Relaxed surfaces of Co2ZnSi (P4/mmm)

Miller indices refer to the conventional cell with roughly a = 2.7 Å, c = 6.1 Å. A slab's termination, or an adsorbate's site, needn't be the most stable one. Unless it was free, the lattice is the bulk crystal's, which may come from another functional.

A (102) slab (24 Co, 12 Si and 12 Zn atoms), relaxed in r2SCAN:
48
Lattice="5.4279 0 0 0 8.0324 0 0 0 24.2336" pbc="T T F"
Zn 1.357 3.51 7.004
Zn 4.071 3.51 7.004
Co 0 1.38 7.094
Co 2.714 1.38 7.094
Si 1.357 7.543 7.083
Si 4.071 7.543 7.083
Co 0 5.654 7.221
Co 2.714 5.654 7.221
Zn 1.357 1.625 9.128
Zn 4.071 1.625 9.128
Si 1.357 5.658 9.093
Si 4.071 5.658 9.093
Co 0 7.539 9.073
Co 2.714 7.539 9.073
Co 0 3.742 9.211
Co 2.714 3.742 9.211
Co 0 5.68 11.006
Co 2.714 5.68 11.006
Si 1.357 3.793 11.103
Si 4.071 3.793 11.103
Zn 1.357 7.813 11.137
Zn 4.071 7.813 11.137
Co 0 1.903 11.222
Co 2.714 1.903 11.222
Co 0 3.854 13.011
Co 2.714 3.854 13.011
Si 1.357 1.964 13.13
Si 4.071 1.964 13.13
Zn 1.357 5.977 13.096
Zn 4.071 5.977 13.096
Co 0 0.077 13.227
Co 2.714 0.077 13.227
Co 0 2.015 15.023
Co 2.714 2.015 15.023
Si 1.357 0.1 15.141
Si 4.071 0.1 15.141
Zn 1.357 4.132 15.105
Zn 4.071 4.132 15.105
Co 0 6.251 15.16
Co 2.714 6.251 15.16
Co 0 0.103 17.013
Co 2.714 0.103 17.013
Co 0 4.377 17.139
Co 2.714 4.377 17.139
Zn 1.357 2.248 17.229
Zn 4.071 2.248 17.229
Si 1.357 6.247 17.151
Si 4.071 6.247 17.151

A (110) slab (12 Co, 6 Si and 6 Zn atoms), relaxed in r2SCAN:
24
Lattice="3.8381 0 0 0 5.9209 0 0 0 23.6153" pbc="T T F"
Zn 1.919 0 6.956
Co 0 1.636 7.048
Si 1.919 2.96 6.956
Co 0 4.285 7.048
Zn 0 0 8.899
Si 0 2.96 8.923
Co 1.919 1.634 8.959
Co 1.919 4.287 8.959
Zn 1.919 0 10.844
Co 0 1.628 10.85
Co 0 4.293 10.85
Si 1.919 2.96 10.855
Zn 0 0 12.772
Co 1.919 1.628 12.766
Si 0 2.96 12.76
Co 1.919 4.293 12.766
Zn 1.919 0 14.716
Co 0 1.634 14.656
Si 1.919 2.96 14.692
Co 0 4.287 14.656
Co 1.919 1.636 16.568
Co 1.919 4.285 16.568
Zn 0 0 16.659
Si 0 2.96 16.659

A (103) slab (28 Co, 14 Si and 14 Zn atoms), relaxed in r2SCAN with the first 20 atoms held:
56
Lattice="5.4279 0 0 2.714 10.0672 0 0 0 24.6682" pbc="T T F"
Co 2.714 6.64 10.728
Co 5.428 6.64 10.728
Si 4.071 8.516 11
Si 6.785 8.516 11
Co 2.714 0.325 11.273
Co 5.428 0.325 11.273
Zn 1.357 2.385 11.799
Zn 4.071 2.385 11.799
Co 2.714 4.445 12.324
Co 5.428 4.445 12.324
Si 4.071 6.321 12.597
Si 6.785 6.321 12.597
Co 2.714 8.197 12.87
Co 5.428 8.197 12.87
Zn 1.357 0.19 13.395
Zn 4.071 0.19 13.395
Co 2.714 2.25 13.92
Co 5.428 2.25 13.92
Si 1.357 4.126 14.193
Si 4.071 4.126 14.193
Zn 4.071 9.176 7.064
Zn 6.785 9.176 7.064
Co 2.714 1.073 7.594
Co 5.428 1.073 7.594
Si 1.357 2.918 7.793
Si 4.071 2.918 7.793
Co 2.714 4.731 8.168
Co 5.428 4.731 8.168
Zn 4.071 6.797 8.465
Zn 6.785 6.797 8.465
Co 2.714 8.828 9.141
Co 5.428 8.828 9.141
Si 1.357 0.682 9.415
Si 4.071 0.682 9.415
Co 2.714 2.536 9.747
Co 5.428 2.536 9.747
Zn 1.357 4.594 10.217
Zn 4.071 4.594 10.217
Co 2.714 6.01 14.474
Co 5.428 6.01 14.474
Zn 4.071 8.059 14.977
Zn 6.785 8.059 14.977
Co 2.714 0.054 15.449
Co 5.428 0.054 15.449
Si 1.357 1.936 15.808
Si 4.071 1.936 15.808
Co 2.714 3.827 16.038
Co 5.428 3.827 16.038
Zn 4.071 5.838 16.719
Zn 6.785 5.838 16.719
Co 2.714 7.946 17.028
Co 5.428 7.946 17.028
Si 4.071 9.767 17.413
Si 6.785 9.767 17.413
Co 2.714 1.554 17.621
Co 5.428 1.554 17.621

A (001) slab (16 Co, 8 Si and 8 Zn atoms), relaxed in r2SCAN:
32
Lattice="5.4279 0 0 0 5.4279 0 0 0 25.8619" pbc="T T F"
Zn 1.357 4.071 7.09
Zn 4.071 4.071 7.09
Co 0 2.724 8.663
Co 2.714 2.724 8.663
Co 0 5.418 8.663
Co 2.714 5.418 8.663
Si 1.357 1.357 9.92
Si 4.071 1.357 9.92
Si 1.357 4.071 9.974
Si 4.071 4.071 9.974
Co 0 0.007 11.307
Co 2.714 0.007 11.307
Co 0 2.707 11.307
Co 2.714 2.707 11.307
Zn 1.357 1.357 12.934
Zn 4.071 1.357 12.934
Zn 1.357 4.071 12.928
Zn 4.071 4.071 12.928
Co 0 2.721 14.554
Co 2.714 2.721 14.554
Co 0 5.421 14.554
Co 2.714 5.421 14.554
Si 1.357 1.357 15.888
Si 4.071 1.357 15.888
Si 1.357 4.071 15.941
Si 4.071 4.071 15.941
Co 0 0.01 17.199
Co 2.714 0.01 17.199
Co 0 2.704 17.199
Co 2.714 2.704 17.199
Zn 1.357 1.357 18.772
Zn 4.071 1.357 18.772

A (104) slab (32 Co, 16 Si and 16 Zn atoms), relaxed in r2SCAN:
64
Lattice="5.4279 0 0 0 12.3656 0 0 0 24.1422" pbc="T T F"
Co 0 0.813 7.079
Co 2.714 0.813 7.079
Si 1.357 2.625 7.509
Si 4.071 2.625 7.509
Zn 1.357 8.925 7.567
Zn 4.071 8.925 7.567
Co 0 4.382 8.109
Co 2.714 4.382 8.109
Co 0 10.797 8.346
Co 2.714 10.797 8.346
Zn 1.357 6.407 8.67
Zn 4.071 6.407 8.67
Si 1.357 0.253 8.847
Si 4.071 0.253 8.847
Co 0 2.052 9.425
Co 2.714 2.052 9.425
Co 0 8.353 9.591
Co 2.714 8.353 9.591
Zn 1.357 4.036 10.141
Zn 4.071 4.036 10.141
Si 1.357 10.208 10.111
Si 4.071 10.208 10.111
Co 0 12.035 10.663
Co 2.714 12.035 10.663
Co 0 6.008 10.893
Co 2.714 6.008 10.893
Zn 1.357 1.647 11.444
Zn 4.071 1.647 11.444
Si 1.357 7.819 11.411
Si 4.071 7.819 11.411
Co 0 9.639 11.928
Co 2.714 9.639 11.928
Co 0 3.632 12.214
Co 2.714 3.632 12.214
Si 1.357 5.452 12.731
Si 4.071 5.452 12.731
Zn 1.357 11.624 12.698
Zn 4.071 11.624 12.698
Co 0 7.263 13.249
Co 2.714 7.263 13.249
Co 0 1.235 13.479
Co 2.714 1.235 13.479
Si 1.357 3.063 14.031
Si 4.071 3.063 14.031
Zn 1.357 9.234 14.001
Zn 4.071 9.234 14.001
Co 0 4.917 14.551
Co 2.714 4.917 14.551
Co 0 11.218 14.717
Co 2.714 11.218 14.717
Si 1.357 0.652 15.295
Si 4.071 0.652 15.295
Zn 1.357 6.864 15.472
Zn 4.071 6.864 15.472
Co 0 2.474 15.796
Co 2.714 2.474 15.796
Co 0 8.889 16.033
Co 2.714 8.889 16.033
Zn 1.357 4.346 16.575
Zn 4.071 4.346 16.575
Si 1.357 10.645 16.633
Si 4.071 10.645 16.633
Co 0 0.091 17.064
Co 2.714 0.091 17.064

A (103) slab (28 Co, 14 Si and 14 Zn atoms), relaxed in r2SCAN:
56
Lattice="5.4279 0 0 2.714 10.0672 0 0 0 25.1934" pbc="T T F"
Zn 4.07 6.941 7.162
Co 2.704 8.95 7.574
Co 5.436 8.95 7.574
Si 1.357 0.718 7.791
Si 4.071 0.745 7.825
Co 2.706 2.546 8.173
Co 5.436 2.547 8.174
Zn 1.356 4.637 8.464
Zn 4.07 4.623 8.452
Co 2.701 6.651 9.147
Co 5.442 6.651 9.146
Si 6.785 8.534 9.382
Si 4.071 8.56 9.429
Co 2.712 0.333 9.761
Co 5.431 0.333 9.761
Zn 1.357 2.392 10.226
Zn 4.071 2.396 10.222
Co 2.715 4.446 10.707
Co 5.427 4.446 10.707
Si 4.071 6.321 10.969
Si 6.785 6.318 10.993
Co 2.71 8.194 11.281
Co 5.433 8.194 11.281
Zn 1.357 0.191 11.83
Zn 4.071 0.191 11.822
Co 2.711 2.258 12.329
Co 5.431 2.258 12.329
Si 1.357 4.127 12.597
Si 4.071 4.125 12.597
Co 2.717 5.994 12.865
Co 5.425 5.994 12.865
Zn 4.071 8.061 13.363
Zn 6.785 8.061 13.372
Co 2.719 0.058 13.912
Co 5.424 0.058 13.912
Si 1.357 1.931 14.224
Si 4.071 1.934 14.201
Co 2.713 3.806 14.487
Co 5.429 3.806 14.487
Zn 4.071 5.86 14.967
Zn 6.785 5.856 14.972
Co 2.717 7.919 15.432
Co 5.426 7.919 15.432
Si 4.071 9.759 15.765
Si 6.785 9.786 15.811
Co 2.728 1.601 16.047
Co 5.415 1.601 16.047
Zn 1.356 3.629 16.741
Zn 4.07 3.615 16.729
Co 2.722 5.705 17.019
Co 5.419 5.706 17.02
Si 4.07 7.534 17.403
Si 6.785 7.507 17.369
Co 2.704 9.369 17.619
Co 5.436 9.369 17.619
Zn 1.356 1.311 18.032

A (001) slab (8 Co, 4 Si and 4 Zn atoms), relaxed in r2SCAN with the first 8 atoms held:
16
Lattice="3.8381 0 0 0 3.8381 0 0 0 24.2256" pbc="T T F"
Si 1.919 0 9.97
Si 0 1.919 9.97
Co 0 0 11.295
Co 1.919 1.919 11.295
Zn 1.919 0 12.931
Zn 0 1.919 12.931
Co 0 0 14.567
Co 1.919 1.919 14.567
Zn 1.919 0 7.039
Zn 0 1.919 7.039
Co 0 0 8.628
Co 1.919 1.919 8.628
Si 1.919 0 15.939
Si 0 1.919 15.939
Co 0 0 17.214
Co 1.919 1.919 17.214

A (101) slab (20 Co, 10 Si and 10 Zn atoms), relaxed in r2SCAN with the first 16 atoms held:
40
Lattice="5.4279 0 0 2.714 6.5133 0 0 0 25.8039" pbc="T T F"
Si 1.357 0.995 10.711
Si 4.071 0.995 10.711
Co 2.714 5.739 11.392
Co 5.428 5.739 11.392
Zn 4.071 3.686 11.944
Zn 6.785 3.686 11.944
Co 2.714 1.633 12.496
Co 5.428 1.633 12.496
Si 4.071 6.377 13.178
Si 6.785 6.377 13.178
Co 2.714 4.608 13.86
Co 5.428 4.608 13.86
Zn 1.357 2.555 14.411
Zn 4.071 2.555 14.411
Co 2.714 0.502 14.963
Co 5.428 0.502 14.963
Zn 4.071 5.861 7.065
Zn 6.785 5.861 7.065
Co 2.714 3.892 7.619
Co 5.428 3.892 7.619
Si 1.357 2.153 8.192
Si 4.071 2.153 8.192
Co 2.714 0.391 8.873
Co 5.428 0.391 8.873
Zn 4.071 4.815 9.502
Zn 6.785 4.815 9.502
Co 2.714 2.756 10.058
Co 5.428 2.756 10.058
Si 4.071 5.228 15.672
Si 6.785 5.228 15.672
Co 2.714 3.447 16.287
Co 5.428 3.447 16.287
Zn 1.357 1.358 16.935
Zn 4.071 1.358 16.935
Co 2.714 5.849 17.447
Co 5.428 5.849 17.447
Si 4.071 4.11 18.119
Si 6.785 4.11 18.119
Co 2.714 2.351 18.741
Co 5.428 2.351 18.741

A (112) slab (16 Co, 8 Si and 8 Zn atoms), relaxed in r2SCAN:
32
Lattice="3.8381 0 0 0 7.0561 0 0 0 26.7329" pbc="T T F"
Co 1.919 0.382 7.179
Si 0 1.679 7.683
Zn 1.919 4.992 7.687
Co 1.919 2.555 8.505
Co 0 6.462 8.591
Zn 0 3.973 9.184
Si 1.919 0.445 9.458
Co 0 1.558 10.116
Co 1.919 5.294 10.214
Zn 1.919 2.902 10.943
Si 0 6.419 10.915
Co 1.919 0.455 11.726
Co 0 4.256 11.823
Zn 0 1.844 12.555
Si 1.919 5.353 12.557
Co 0 6.473 13.28
Co 1.919 3.213 13.453
Zn 1.919 0.785 14.178
Si 0 4.332 14.176
Co 1.919 5.43 14.91
Co 0 2.175 15.007
Si 1.919 3.267 15.818
Zn 0 6.784 15.79
Co 0 4.392 16.519
Co 1.919 1.072 16.617
Si 0 2.184 17.275
Zn 1.919 5.713 17.549
Co 1.919 3.224 18.142
Co 0 0.075 18.228
Si 1.919 0.951 19.05
Zn 0 4.693 19.046
Co 0 2.247 19.555

A (111) slab (24 Co, 12 Si and 12 Zn atoms), relaxed in r2SCAN:
48
Lattice="3.8381 0 0 0 12.4483 0 0 0 25.79" pbc="T T F"
Co 0 1.594 7.151
Si 1.919 2.946 7.37
Co 0 4.115 7.897
Zn 1.919 5.696 8.321
Zn 0 11.823 8.275
Co 1.919 1.033 8.786
Co 0 7.237 8.912
Si 1.919 8.568 9.183
Si 0 2.287 9.33
Co 1.919 3.516 9.709
Co 0 9.697 9.697
Zn 1.919 11.231 9.979
Zn 0 5.086 10.167
Co 0 0.336 10.62
Co 1.919 6.622 10.71
Si 1.919 1.605 11.029
Si 0 7.888 11.108
Co 0 2.887 11.517
Co 1.919 9.146 11.529
Zn 0 10.664 11.95
Zn 1.919 4.461 11.981
Co 1.919 12.195 12.43
Co 0 6.027 12.519
Si 0 0.999 12.865
Si 1.919 7.307 12.925
Co 1.919 2.28 13.271
Co 0 8.56 13.36
Zn 0 3.845 13.809
Zn 1.919 10.091 13.841
Co 1.919 5.419 14.273
Co 0 11.608 14.261
Si 1.919 0.418 14.682
Si 0 6.702 14.761
Co 0 1.684 15.08
Co 1.919 7.97 15.17
Zn 1.919 3.22 15.623
Zn 0 9.524 15.811
Co 0 4.791 16.081
Co 1.919 11.058 16.093
Si 1.919 6.019 16.46
Si 0 12.187 16.607
Co 1.919 1.069 16.878
Co 0 7.273 17.004
Zn 0 2.61 17.469
Zn 1.919 8.932 17.515
Co 1.919 4.192 17.893
Si 0 5.361 18.42
Co 1.919 6.712 18.639
